Relaxed structures from a DFT study of Al on Si's site at the Si core of the basal 90° Shockley partial in SiC (P63mc)

They can include metastable forms and reference structures, such as a clean host or a free molecule. Learned potentials proposed many of the starting structures, and made any amorphous part.

The defect in the dipole's cell (AlC448Si447, charge -1), relaxed in r2SCAN:
896
Lattice="19.5527 -20.1928 -1.5565 17.7566 20.1928 1.5522 0 0 12.3107" pbc="T T T"
Si 8.974 -2.387 -0.185
C 8.89 -5.505 -0.064
C 17.582 -17.964 -0.013
Si 19.371 -17.342 -0.009
C 19.457 -15.448 -0.01
Si 15.939 -14.795 -0.01
Si 21.244 -14.823 -0.011
C 15.973 -12.903 -0.011
C 21.285 -12.921 -0.013
Si 14.207 -12.274 -0.011
Si 19.513 -12.287 -0.012
Si 24.854 -12.308 -0.02
C 14.206 -10.399 -0.012
C 19.522 -10.395 -0.012
C 24.866 -10.398 -0.015
Si 12.429 -9.791 -0.014
Si 17.743 -9.765 -0.011
Si 23.085 -9.754 -0.013
Si 28.433 -9.759 -0.017
C 12.412 -7.916 -0.019
C 17.721 -7.872 -0.011
C 23.077 -7.844 -0.01
C 28.443 -7.832 -0.011
Si 8.883 -7.355 -0.036
Si 14.171 -7.283 -0.012
Si 19.491 -7.239 -0.01
Si 24.859 -7.194 -0.01
Si 30.235 -7.205 -0.02
C 14.13 -5.405 -0.009
C 19.436 -5.35 -0.008
C 24.83 -5.285 -0.004
C 30.263 -5.294 -0.026
Si 10.645 -4.888 -0.02
Si 5.409 -4.813 -0.022
Si 15.875 -4.748 -0.007
Si 21.203 -4.704 -0.009
Si 32.08 -4.687 -0.013
Si 26.621 -4.607 0.028
C 10.653 -3.056 -0.01
C 5.492 -2.926 -0.019
C 15.773 -2.857 0.001
C 21.084 -2.81 -0.011
C 32.165 -2.783 -0.018
Si 13.989 -2.254 0.003
Si 3.791 -2.239 0.01
Si 19.267 -2.196 -0.006
Si 24.649 -2.104 0.012
Si 30.37 -2.108 -0.03
C 13.783 -0.366 0.027
C 19.051 -0.312 -0.003
C 36.014 -0.303 -0.005
C 26.566 -2.68 0.089
C 4.057 -0.346 0.071
Si 5.933 0.243 0.122
Si 11.991 0.228 0.07
Al 27.231 0.492 0.357
Si 9.406 0.204 1.201
C 8.072 -3.028 1.362
Si 25.093 0.51 1.445
C 8.968 2.095 1.412
C 20.235 -17.98 1.533
C 22.122 -15.466 1.529
C 16.81 -15.43 1.528
Si 23.921 -14.85 1.521
Si 18.586 -14.807 1.527
C 13.327 -12.881 1.528
C 18.625 -12.911 1.527
C 23.955 -12.939 1.521
Si 16.858 -12.281 1.527
Si 22.179 -12.294 1.525
C 11.55 -10.41 1.526
C 16.861 -10.397 1.527
C 22.192 -10.394 1.526
C 27.54 -10.408 1.521
Si 9.773 -9.809 1.523
Si 15.085 -9.776 1.527
Si 20.409 -9.761 1.528
Si 25.761 -9.752 1.524
C 9.765 -7.943 1.51
C 15.064 -7.892 1.526
C 20.392 -7.861 1.529
C 25.762 -7.832 1.528
Si 11.53 -7.326 1.525
Si 16.825 -7.256 1.528
Si 22.168 -7.223 1.529
Si 27.549 -7.183 1.532
C 6.257 -5.457 1.515
C 11.509 -5.464 1.528
C 16.772 -5.37 1.531
C 22.119 -5.33 1.531
C 27.557 -5.268 1.544
Si 8.03 -4.878 1.456
Si 13.242 -4.787 1.529
Si 18.527 -4.725 1.531
Si 23.894 -4.67 1.532
Si 29.388 -4.657 1.528
C 2.89 -2.871 1.541
C 13.167 -2.896 1.541
C 18.411 -2.832 1.534
C 23.775 -2.78 1.535
C 29.464 -2.773 1.527
Si 6.373 -2.359 1.526
Si 11.396 -2.311 1.525
Si 16.61 -2.216 1.541
Si 21.941 -2.171 1.532
Si 33.116 -2.171 1.528
C 21.687 -0.292 1.53
C 33.364 -0.279 1.502
Si 19.894 0.328 1.539
Si 35.162 0.337 1.524
Si 29.922 0.386 1.546
C 14.381 2.178 1.549
C 19.723 2.221 1.541
Si 5.183 2.797 1.544
Si 10.753 2.757 1.514
Si 16.154 2.821 1.545
Si 21.472 2.861 1.539
Si 31.855 2.893 1.546
C 5.25 4.697 1.535
C 10.688 4.66 1.53
C 16.067 4.712 1.542
C 21.396 4.749 1.544
C 31.925 4.782 1.544
Si 7.057 5.309 1.508
Si 12.47 5.316 1.538
Si 17.839 5.354 1.542
Si 23.151 5.399 1.549
Si 28.424 5.454 1.546
C 7.078 7.23 1.526
C 12.444 7.227 1.539
C 17.798 7.251 1.542
C 23.118 7.282 1.546
C 28.427 7.323 1.543
Si 10.655 7.855 1.536
Si 16.014 7.87 1.542
Si 21.343 7.885 1.543
Si 26.651 7.912 1.547
C 10.659 9.772 1.54
C 16.007 9.765 1.543
C 21.329 9.765 1.542
C 26.644 9.776 1.538
Si 14.23 10.403 1.542
Si 19.559 10.395 1.542
Si 24.868 10.381 1.539
C 14.252 12.309 1.545
C 19.572 12.287 1.543
C 24.866 12.25 1.534
Si 16.04 12.93 1.545
Si 21.348 12.898 1.541
C 16.097 14.824 1.548
C 21.39 14.78 1.542
Si 17.892 15.45 1.549
Si 27.672 -2.077 1.622
C 11.155 -0.421 1.591
C 1.348 -0.317 1.551
C 16.389 -0.331 1.558
Si 3.153 0.302 1.567
Si 14.57 0.285 1.582
C 3.355 2.194 1.551
C 30.087 2.289 1.56
C 24.905 2.385 1.554
Si 26.668 2.969 1.582
C 26.664 4.844 1.575
C 18.007 17.346 1.555
Si 16.257 17.995 1.552
C 6.746 -0.523 1.758
C 28.217 -0.295 1.837
C 8.278 -0.527 2.471
Si 8.809 -2.358 2.905
Si 8.883 -7.342 3.045
C 8.879 -5.48 3.019
Si 10.618 -4.832 3.049
Si 24.674 -2.114 3.049
C 24.362 -0.243 3.028
C 30.842 -0.242 3.031
Si 7.942 2.72 2.971
C 7.955 4.642 3.025
C 17.58 -17.963 3.067
Si 19.368 -17.341 3.07
C 19.455 -15.447 3.067
Si 15.95 -14.781 3.067
Si 21.242 -14.822 3.066
C 15.979 -12.896 3.067
C 21.284 -12.92 3.064
Si 14.208 -12.278 3.068
Si 19.512 -12.287 3.066
Si 24.856 -12.31 3.057
C 14.208 -10.404 3.066
C 19.521 -10.395 3.067
C 24.868 -10.399 3.063
Si 12.432 -9.796 3.064
Si 17.742 -9.766 3.067
Si 23.085 -9.755 3.065
Si 28.433 -9.758 3.063
C 12.419 -7.926 3.059
C 17.72 -7.873 3.067
C 23.076 -7.845 3.067
C 28.443 -7.831 3.072
Si 14.173 -7.284 3.063
Si 19.49 -7.24 3.068
Si 24.859 -7.197 3.067
Si 30.235 -7.203 3.074
C 14.133 -5.406 3.064
C 19.434 -5.352 3.07
C 24.83 -5.29 3.068
C 30.265 -5.291 3.082
Si 5.41 -4.819 3.064
Si 15.874 -4.746 3.07
Si 21.2 -4.706 3.069
Si 32.087 -4.693 3.073
Si 26.62 -4.615 3.073
C 5.497 -2.941 3.072
C 10.575 -2.937 3.055
C 15.769 -2.853 3.077
C 21.078 -2.815 3.07
C 32.185 -2.8 3.079
C 26.563 -2.691 3.079
Si 3.786 -2.248 3.08
Si 13.98 -2.248 3.085
Si 19.264 -2.198 3.074
Si 30.408 -2.1 3.064
C 13.698 -0.366 3.139
C 3.974 -0.35 3.11
C 19.042 -0.314 3.072
C 36.006 -0.301 3.075
Si 5.767 0.24 3.146
Si 0.505 0.321 3.093
Si 17.246 0.311 3.085
Si 22.544 0.355 3.057
Si 32.573 0.364 3.06
C 6.07 2.131 3.067
C 11.662 2.12 3.085
C 17.069 2.205 3.081
C 22.35 2.245 3.083
C 32.717 2.259 3.078
C 27.53 2.371 3.147
Si 2.488 2.831 3.092
Si 13.453 2.783 3.089
Si 18.826 2.842 3.078
Si 24.071 2.926 3.095
Si 34.487 2.872 3.077
Si 29.275 2.994 3.092
C 13.377 4.681 3.08
C 18.74 4.73 3.08
C 24.029 4.802 3.102
C 29.301 4.851 3.082
Si 9.759 5.28 3.064
Si 15.158 5.335 3.081
Si 20.502 5.372 3.081
Si 25.784 5.44 3.102
Si 31.069 5.435 3.081
C 9.759 7.208 3.074
C 15.122 7.239 3.081
C 20.463 7.262 3.082
C 25.769 7.311 3.091
Si 7.979 7.865 3.068
Si 13.334 7.861 3.08
Si 18.684 7.877 3.081
Si 23.995 7.901 3.085
Si 29.31 7.916 3.081
C 13.333 9.767 3.082
C 18.672 9.765 3.081
C 23.983 9.77 3.079
Si 11.554 10.421 3.08
Si 16.899 10.399 3.081
Si 22.212 10.389 3.08
C 11.569 12.343 3.083
C 16.919 12.297 3.083
C 22.217 12.27 3.079
Si 18.7 12.918 3.083
Si 23.991 12.867 3.073
Si 13.366 12.953 3.083
C 18.755 14.808 3.086
C 13.413 14.852 3.084
Si 20.54 15.427 3.084
Si 15.222 15.469 3.086
C 15.33 17.366 3.088
Si 18.913 17.979 3.094
Si 11.821 0.219 3.186
Si 27.879 0.553 3.45
Si 8.34 0.213 4.293
C 8.058 -3.007 4.495
Si 29.974 0.543 4.484
C 8.796 2.081 4.502
C 20.234 -17.978 4.608
Si 22.039 -17.359 4.611
C 22.121 -15.464 4.603
C 16.807 -15.433 4.606
Si 18.585 -14.809 4.607
Si 23.92 -14.848 4.596
C 13.323 -12.889 4.607
C 18.625 -12.912 4.606
C 23.955 -12.938 4.596
Si 16.857 -12.281 4.607
Si 22.179 -12.294 4.602
C 11.55 -10.41 4.603
C 16.861 -10.397 4.606
C 22.192 -10.394 4.604
C 27.54 -10.41 4.598
Si 9.774 -9.81 4.598
Si 15.085 -9.775 4.605
Si 20.41 -9.76 4.605
Si 25.761 -9.752 4.602
C 9.766 -7.945 4.583
C 15.062 -7.89 4.604
C 20.393 -7.86 4.607
C 25.762 -7.83 4.606
Si 11.529 -7.324 4.589
Si 16.824 -7.255 4.606
Si 22.17 -7.221 4.606
Si 27.545 -7.175 4.61
C 6.258 -5.463 4.596
C 11.508 -5.458 4.582
C 16.771 -5.371 4.609
C 22.124 -5.326 4.608
C 27.535 -5.244 4.622
Si 8.021 -4.869 4.555
Si 13.248 -4.798 4.603
Si 18.526 -4.725 4.609
Si 23.903 -4.668 4.607
Si 29.339 -4.599 4.606
C 2.893 -2.866 4.621
C 13.181 -2.918 4.613
C 18.409 -2.833 4.613
C 23.803 -2.77 4.603
C 29.338 -2.627 4.603
Si 11.415 -2.364 4.625
Si 6.377 -2.3 4.608
Si 16.611 -2.216 4.617
Si 21.946 -2.171 4.605
Si 33.13 -2.172 4.608
C 1.363 -0.317 4.641
C 16.402 -0.331 4.623
C 21.676 -0.293 4.587
C 33.376 -0.281 4.612
Si 14.595 0.287 4.64
Si 19.886 0.327 4.605
Si 35.165 0.337 4.619
Si 25.106 0.384 4.601
C 3.37 2.189 4.634
C 14.397 2.18 4.622
C 19.716 2.221 4.617
C 24.954 2.285 4.632
C 30.147 2.396 4.624
Si 10.683 2.685 4.598
Si 5.203 2.783 4.627
Si 16.161 2.824 4.62
Si 21.462 2.863 4.617
Si 31.893 2.938 4.619
C 10.655 4.62 4.609
C 5.257 4.687 4.615
C 16.071 4.714 4.619
C 21.391 4.751 4.621
C 26.661 4.833 4.647
C 31.944 4.812 4.619
Si 7.064 5.295 4.587
Si 12.453 5.296 4.615
Si 17.841 5.356 4.619
Si 23.141 5.414 4.626
Si 28.425 5.444 4.629
C 7.081 7.222 4.603
C 12.436 7.216 4.617
C 17.799 7.252 4.62
C 23.113 7.291 4.624
C 28.426 7.316 4.623
Si 10.653 7.856 4.613
Si 16.015 7.87 4.619
Si 21.34 7.889 4.621
Si 26.651 7.912 4.625
C 10.658 9.773 4.617
C 16.007 9.765 4.62
C 21.327 9.767 4.619
C 26.644 9.774 4.615
Si 14.23 10.405 4.619
Si 19.558 10.396 4.62
Si 24.869 10.383 4.616
C 14.252 12.312 4.621
C 19.571 12.286 4.621
C 24.867 12.254 4.611
Si 16.041 12.931 4.622
Si 21.347 12.897 4.619
C 16.097 14.825 4.624
C 21.389 14.778 4.621
Si 17.892 15.451 4.625
C 18.006 17.349 4.632
Si 16.254 17.995 4.629
Si 27.373 -2.058 4.668
C 6.595 -0.403 4.687
Si 3.181 0.298 4.667
Si 26.669 2.968 4.667
C 11.024 -0.534 4.835
C 26.881 -0.232 4.8
C 9.482 -0.555 5.513
Si 8.974 -2.387 5.97
C 17.583 -17.964 6.142
Si 19.371 -17.342 6.147
C 19.457 -15.448 6.145
Si 15.939 -14.796 6.144
Si 21.244 -14.823 6.144
C 15.972 -12.904 6.144
C 21.285 -12.921 6.142
Si 14.206 -12.276 6.144
Si 19.513 -12.287 6.143
Si 24.854 -12.309 6.135
C 14.205 -10.401 6.142
C 19.522 -10.395 6.144
C 24.866 -10.398 6.14
Si 12.429 -9.791 6.141
Si 17.743 -9.765 6.144
Si 23.085 -9.754 6.143
Si 28.434 -9.759 6.138
C 12.412 -7.916 6.136
C 17.721 -7.872 6.145
C 23.076 -7.845 6.145
C 28.444 -7.833 6.143
Si 8.884 -7.355 6.12
Si 14.171 -7.283 6.143
Si 19.49 -7.24 6.146
Si 24.859 -7.196 6.146
Si 30.235 -7.203 6.136
C 8.89 -5.505 6.092
C 14.13 -5.405 6.146
C 19.435 -5.351 6.147
C 30.263 -5.289 6.131
Si 10.645 -4.888 6.136
Si 5.409 -4.813 6.133
Si 15.875 -4.748 6.149
Si 21.201 -4.705 6.147
Si 32.082 -4.687 6.142
C 10.653 -3.056 6.146
C 5.492 -2.926 6.136
C 21.081 -2.812 6.146
C 32.168 -2.784 6.138
Si 30.378 -2.104 6.124
C 24.227 -0.261 6.11
C 30.662 -0.216 6.084
Si 22.484 0.349 6.132
Si 32.503 0.37 6.127
C 11.688 2.121 6.141
Si 7.953 2.723 6.09
C 7.959 4.645 6.125
Si 9.76 5.284 6.144
Si 7.979 7.864 6.145
C 24.829 -5.288 6.151
Si 26.62 -4.616 6.183
C 15.773 -2.857 6.156
C 26.562 -2.686 6.242
Si 13.989 -2.254 6.158
Si 3.791 -2.239 6.166
Si 19.264 -2.197 6.151
Si 24.639 -2.115 6.168
C 13.783 -0.366 6.182
C 4.057 -0.346 6.226
C 19.046 -0.312 6.155
C 36.018 -0.303 6.152
Si 11.991 0.228 6.225
Si 0.502 0.323 6.168
Si 17.238 0.311 6.167
C 6.1 2.14 6.183
C 17.065 2.204 6.163
C 22.343 2.246 6.152
C 32.704 2.257 6.156
C 27.512 2.354 6.223
Si 13.465 2.795 6.152
Si 18.825 2.84 6.159
Si 24.066 2.932 6.153
Si 29.267 2.945 6.174
Si 34.483 2.868 6.159
C 13.382 4.688 6.155
C 18.739 4.729 6.159
C 24.026 4.803 6.158
C 29.293 4.821 6.168
Si 15.161 5.338 6.156
Si 20.502 5.371 6.16
Si 25.783 5.44 6.178
Si 31.062 5.424 6.159
C 9.76 7.211 6.151
C 15.124 7.24 6.157
C 20.462 7.262 6.16
C 25.769 7.31 6.166
Si 13.335 7.86 6.155
Si 18.684 7.877 6.159
Si 23.994 7.901 6.162
Si 29.31 7.918 6.159
C 13.334 9.765 6.157
C 18.672 9.765 6.159
C 23.984 9.77 6.156
Si 11.556 10.416 6.157
Si 16.899 10.399 6.159
Si 22.212 10.389 6.158
C 11.576 12.331 6.161
C 16.919 12.298 6.161
C 22.217 12.269 6.157
Si 18.7 12.918 6.161
Si 23.992 12.864 6.152
Si 13.37 12.95 6.162
C 13.42 14.848 6.165
C 18.755 14.809 6.163
Si 20.54 15.43 6.162
Si 15.226 15.467 6.165
C 15.339 17.364 6.169
Si 18.915 17.98 6.174
Si 5.933 0.243 6.277
Si 27.165 0.536 6.521
Si 9.406 0.204 7.356
C 8.072 -3.028 7.517
Si 8.03 -4.878 7.612
Si 25.074 0.533 7.567
C 8.968 2.095 7.568
C 20.234 -17.98 7.689
C 22.121 -15.466 7.684
C 16.809 -15.432 7.682
Si 23.921 -14.85 7.677
Si 18.585 -14.808 7.682
C 13.327 -12.881 7.683
C 18.625 -12.912 7.682
C 23.955 -12.939 7.676
Si 16.857 -12.281 7.682
Si 22.179 -12.295 7.68
C 11.55 -10.41 7.681
C 16.861 -10.397 7.682
C 22.192 -10.395 7.682
C 27.541 -10.409 7.676
Si 9.773 -9.809 7.678
Si 15.085 -9.776 7.682
Si 20.409 -9.761 7.683
Si 25.761 -9.753 7.679
C 9.765 -7.943 7.666
C 15.063 -7.892 7.68
C 20.391 -7.862 7.684
C 25.763 -7.833 7.683
Si 11.53 -7.326 7.681
Si 16.824 -7.256 7.684
Si 22.168 -7.224 7.684
Si 27.551 -7.187 7.687
C 6.257 -5.457 7.67
C 11.509 -5.464 7.684
C 16.772 -5.371 7.687
C 22.117 -5.331 7.686
C 27.559 -5.274 7.696
Si 13.242 -4.787 7.684
Si 18.527 -4.725 7.687
Si 23.892 -4.674 7.688
Si 29.386 -4.655 7.685
C 2.891 -2.871 7.696
C 13.167 -2.896 7.696
C 18.41 -2.833 7.69
C 23.771 -2.783 7.691
C 29.458 -2.761 7.685
Si 6.373 -2.359 7.681
Si 11.396 -2.311 7.681
Si 16.61 -2.216 7.697
Si 21.937 -2.173 7.689
Si 33.119 -2.172 7.682
C 11.155 -0.421 7.747
C 1.348 -0.317 7.707
C 16.387 -0.331 7.714
C 21.682 -0.293 7.686
C 33.367 -0.28 7.66
Si 3.153 0.302 7.723
Si 14.569 0.285 7.738
Si 19.889 0.328 7.696
Si 35.164 0.336 7.682
Si 29.931 0.393 7.676
C 3.355 2.194 7.706
C 14.381 2.178 7.705
C 19.722 2.221 7.697
C 30.086 2.288 7.712
C 24.909 2.388 7.706
Si 5.183 2.797 7.699
Si 10.753 2.757 7.67
Si 16.153 2.821 7.701
Si 21.47 2.864 7.696
Si 31.858 2.893 7.699
C 5.25 4.697 7.69
C 10.688 4.66 7.685
C 16.067 4.713 7.697
C 21.395 4.75 7.7
C 26.664 4.849 7.726
C 31.923 4.781 7.698
Si 7.057 5.309 7.663
Si 12.47 5.316 7.694
Si 17.839 5.355 7.697
Si 23.148 5.401 7.706
Si 28.425 5.456 7.703
C 7.078 7.23 7.681
C 12.444 7.227 7.695
C 17.798 7.251 7.698
C 23.118 7.283 7.701
C 28.426 7.323 7.697
Si 10.655 7.855 7.692
Si 16.014 7.87 7.697
Si 21.342 7.886 7.699
Si 26.65 7.914 7.702
C 10.659 9.772 7.695
C 16.007 9.765 7.698
C 21.329 9.765 7.697
C 26.644 9.777 7.692
Si 14.23 10.403 7.698
Si 19.559 10.395 7.698
Si 24.868 10.382 7.695
C 14.253 12.309 7.7
C 19.572 12.287 7.699
C 24.866 12.25 7.69
Si 16.041 12.93 7.701
Si 21.348 12.898 7.697
C 16.098 14.824 7.703
C 21.39 14.78 7.698
Si 17.893 15.45 7.704
C 18.008 17.346 7.71
Si 16.258 17.995 7.707
Si 27.661 -2.092 7.756
Si 26.663 2.99 7.756
C 6.746 -0.523 7.913
C 28.167 -0.241 7.867
C 8.278 -0.527 8.626
Si 8.809 -2.358 9.06
Si 7.942 2.719 9.127
C 17.577 -17.964 9.222
Si 19.366 -17.341 9.225
C 19.454 -15.448 9.222
Si 15.95 -14.782 9.222
Si 21.242 -14.822 9.221
C 15.979 -12.896 9.222
C 21.283 -12.92 9.219
Si 14.21 -12.276 9.223
Si 19.512 -12.287 9.221
Si 24.856 -12.31 9.213
C 14.208 -10.402 9.221
C 19.521 -10.395 9.222
C 24.868 -10.399 9.218
Si 12.432 -9.796 9.219
Si 17.742 -9.766 9.222
Si 23.085 -9.755 9.22
Si 28.433 -9.758 9.218
C 12.418 -7.926 9.214
C 17.72 -7.874 9.223
C 23.076 -7.846 9.223
C 28.443 -7.832 9.227
Si 8.883 -7.342 9.2
Si 14.173 -7.284 9.218
Si 19.489 -7.241 9.223
Si 24.859 -7.198 9.223
Si 30.235 -7.204 9.229
C 8.879 -5.48 9.175
C 14.133 -5.406 9.219
C 19.434 -5.352 9.226
C 24.83 -5.293 9.223
C 30.264 -5.291 9.236
Si 5.41 -4.819 9.22
Si 10.618 -4.832 9.204
Si 15.874 -4.746 9.226
Si 21.2 -4.706 9.226
Si 32.088 -4.695 9.228
Si 26.621 -4.623 9.223
C 5.497 -2.941 9.228
C 10.575 -2.937 9.211
C 15.769 -2.853 9.233
C 21.078 -2.815 9.227
C 32.186 -2.802 9.232
C 26.568 -2.707 9.218
Si 3.786 -2.248 9.236
Si 13.979 -2.248 9.24
Si 19.263 -2.198 9.23
Si 24.682 -2.115 9.199
Si 30.411 -2.111 9.226
C 19.041 -0.315 9.229
C 36.004 -0.302 9.233
C 24.387 -0.236 9.156
C 30.82 -0.249 9.173
Si 0.505 0.321 9.25
Si 17.245 0.311 9.241
Si 22.549 0.358 9.205
Si 32.561 0.361 9.21
C 6.07 2.131 9.222
C 11.662 2.12 9.241
C 17.068 2.205 9.237
C 22.353 2.247 9.236
C 32.713 2.256 9.232
Si 2.488 2.831 9.248
Si 13.453 2.783 9.244
Si 18.826 2.843 9.234
Si 34.485 2.87 9.232
Si 29.274 2.995 9.248
C 7.955 4.642 9.181
C 13.377 4.681 9.235
C 18.74 4.731 9.236
C 29.301 4.851 9.237
Si 9.759 5.28 9.219
Si 15.158 5.335 9.237
Si 20.502 5.372 9.238
Si 31.069 5.435 9.238
C 9.759 7.208 9.229
C 15.122 7.239 9.236
C 20.463 7.262 9.237
C 25.768 7.315 9.243
Si 7.979 7.864 9.224
Si 13.334 7.861 9.236
Si 18.684 7.877 9.236
Si 23.994 7.902 9.24
Si 29.31 7.917 9.237
C 13.333 9.767 9.237
C 18.672 9.765 9.236
C 23.983 9.771 9.234
Si 11.554 10.42 9.235
Si 16.899 10.399 9.237
Si 22.212 10.389 9.235
C 11.57 12.343 9.238
C 16.92 12.297 9.239
C 22.217 12.27 9.235
Si 18.7 12.918 9.239
Si 23.991 12.867 9.228
Si 13.367 12.952 9.238
C 18.755 14.808 9.241
C 13.414 14.851 9.239
Si 20.54 15.427 9.239
Si 15.223 15.468 9.241
C 15.332 17.366 9.243
Si 18.913 17.979 9.25
C 13.697 -0.366 9.295
C 3.975 -0.35 9.265
Si 5.767 0.24 9.301
Si 11.82 0.219 9.342
C 27.526 2.378 9.295
Si 24.075 2.926 9.261
C 24.03 4.801 9.255
Si 25.783 5.446 9.261
Si 27.864 0.556 9.576
Si 8.34 0.213 10.448
Si 29.957 0.543 10.629
C 9.766 -7.945 10.739
Si 11.529 -7.324 10.744
C 11.507 -5.458 10.737
Si 8.021 -4.869 10.711
C 8.058 -3.007 10.651
C 21.686 -0.292 10.737
C 8.796 2.081 10.657
Si 7.064 5.295 10.742
C 20.233 -17.978 10.762
Si 22.038 -17.359 10.766
C 22.121 -15.464 10.758
C 16.806 -15.434 10.762
Si 18.584 -14.81 10.762
Si 23.92 -14.849 10.752
C 13.328 -12.883 10.762
C 18.625 -12.912 10.761
C 23.955 -12.938 10.752
Si 16.857 -12.281 10.762
Si 22.179 -12.294 10.757
C 11.551 -10.41 10.758
C 16.861 -10.397 10.762
C 22.192 -10.394 10.759
C 27.539 -10.41 10.754
Si 9.774 -9.81 10.753
Si 15.085 -9.774 10.76
Si 20.41 -9.76 10.76
Si 25.761 -9.752 10.757
C 15.063 -7.89 10.759
C 20.393 -7.86 10.762
C 25.761 -7.83 10.762
Si 16.824 -7.255 10.761
Si 22.171 -7.221 10.762
Si 27.545 -7.175 10.766
C 6.258 -5.463 10.752
C 16.771 -5.37 10.764
C 22.125 -5.325 10.763
C 27.535 -5.245 10.777
Si 13.248 -4.798 10.758
Si 18.527 -4.725 10.765
Si 23.905 -4.665 10.761
Si 29.338 -4.601 10.761
C 2.893 -2.866 10.776
C 13.181 -2.918 10.768
C 18.41 -2.833 10.768
C 23.808 -2.766 10.754
C 29.338 -2.634 10.755
Si 11.415 -2.364 10.781
Si 6.377 -2.3 10.764
Si 16.611 -2.217 10.772
Si 21.953 -2.169 10.759
Si 33.127 -2.173 10.765
Si 27.365 -2.057 10.811
C 6.595 -0.403 10.843
C 1.363 -0.317 10.797
C 16.402 -0.331 10.779
C 33.361 -0.281 10.765
Si 3.181 0.298 10.822
Si 14.595 0.287 10.795
Si 19.892 0.327 10.758
Si 35.158 0.337 10.774
Si 25.132 0.378 10.753
C 3.369 2.189 10.79
C 14.397 2.18 10.778
C 19.718 2.221 10.772
C 24.963 2.283 10.786
C 30.142 2.394 10.777
Si 10.683 2.685 10.753
Si 5.203 2.782 10.783
Si 16.162 2.824 10.776
Si 21.465 2.863 10.773
Si 31.889 2.936 10.774
Si 26.68 2.973 10.837
C 10.655 4.62 10.765
C 5.257 4.687 10.77
C 16.072 4.714 10.774
C 21.393 4.751 10.776
C 26.661 4.842 10.795
C 31.944 4.811 10.774
Si 12.453 5.296 10.771
Si 17.842 5.356 10.775
Si 23.144 5.413 10.783
Si 28.426 5.447 10.788
C 7.081 7.222 10.759
C 12.436 7.216 10.772
C 17.799 7.252 10.775
C 23.115 7.29 10.779
C 28.427 7.318 10.777
Si 10.653 7.856 10.769
Si 16.015 7.87 10.774
Si 21.341 7.888 10.776
Si 26.651 7.911 10.781
C 10.658 9.772 10.772
C 16.008 9.765 10.775
C 21.327 9.767 10.775
C 26.644 9.774 10.77
Si 14.23 10.405 10.775
Si 19.558 10.396 10.776
Si 24.869 10.383 10.772
C 14.252 12.311 10.777
C 19.571 12.286 10.777
C 24.867 12.255 10.767
Si 16.041 12.931 10.777
Si 21.347 12.897 10.775
C 16.097 14.825 10.78
C 21.389 14.778 10.776
Si 17.892 15.451 10.781
C 18.006 17.349 10.787
Si 16.254 17.995 10.785
C 26.87 -0.268 10.857
C 11.024 -0.535 10.991
C 9.482 -0.555 11.668
C 30.637 -0.216 12.241
Si 7.953 2.723 12.245
C 24.234 -0.259 12.26
Si 0.5 0.323 12.323
Si 17.241 0.311 12.321
Si 22.499 0.35 12.286
Si 32.489 0.371 12.283
C 6.1 2.14 12.339
C 11.688 2.121 12.296
C 17.066 2.204 12.317
C 22.344 2.245 12.306
C 32.7 2.257 12.312
Si 13.465 2.795 12.308
Si 18.826 2.84 12.314
Si 24.072 2.923 12.314
Si 34.479 2.867 12.314
Si 29.261 2.956 12.332
C 7.959 4.645 12.28
C 13.382 4.688 12.31
C 18.74 4.729 12.314
C 24.029 4.8 12.313
C 29.306 4.835 12.323
Si 9.76 5.284 12.299
Si 15.161 5.338 12.311
Si 20.503 5.37 12.315
Si 25.787 5.436 12.335
Si 31.066 5.43 12.316
C 9.759 7.211 12.306
C 15.124 7.24 12.312
C 20.463 7.261 12.315
C 25.77 7.309 12.322
Si 7.979 7.864 12.301
Si 13.335 7.86 12.31
Si 18.684 7.877 12.315
Si 23.996 7.899 12.317
Si 29.311 7.918 12.315
C 13.335 9.765 12.312
C 18.672 9.765 12.314
C 23.984 9.769 12.312
Si 11.556 10.415 12.312
Si 16.899 10.399 12.315
Si 22.212 10.388 12.313
C 11.576 12.33 12.315
C 16.919 12.298 12.316
C 22.217 12.269 12.312
Si 13.369 12.95 12.318
Si 18.7 12.918 12.316
Si 23.992 12.864 12.307
C 13.419 14.848 12.321
C 18.754 14.809 12.319
Si 20.54 15.43 12.318
Si 15.225 15.467 12.32
C 15.337 17.365 12.324
Si 18.914 17.98 12.33
C 27.529 2.411 12.367
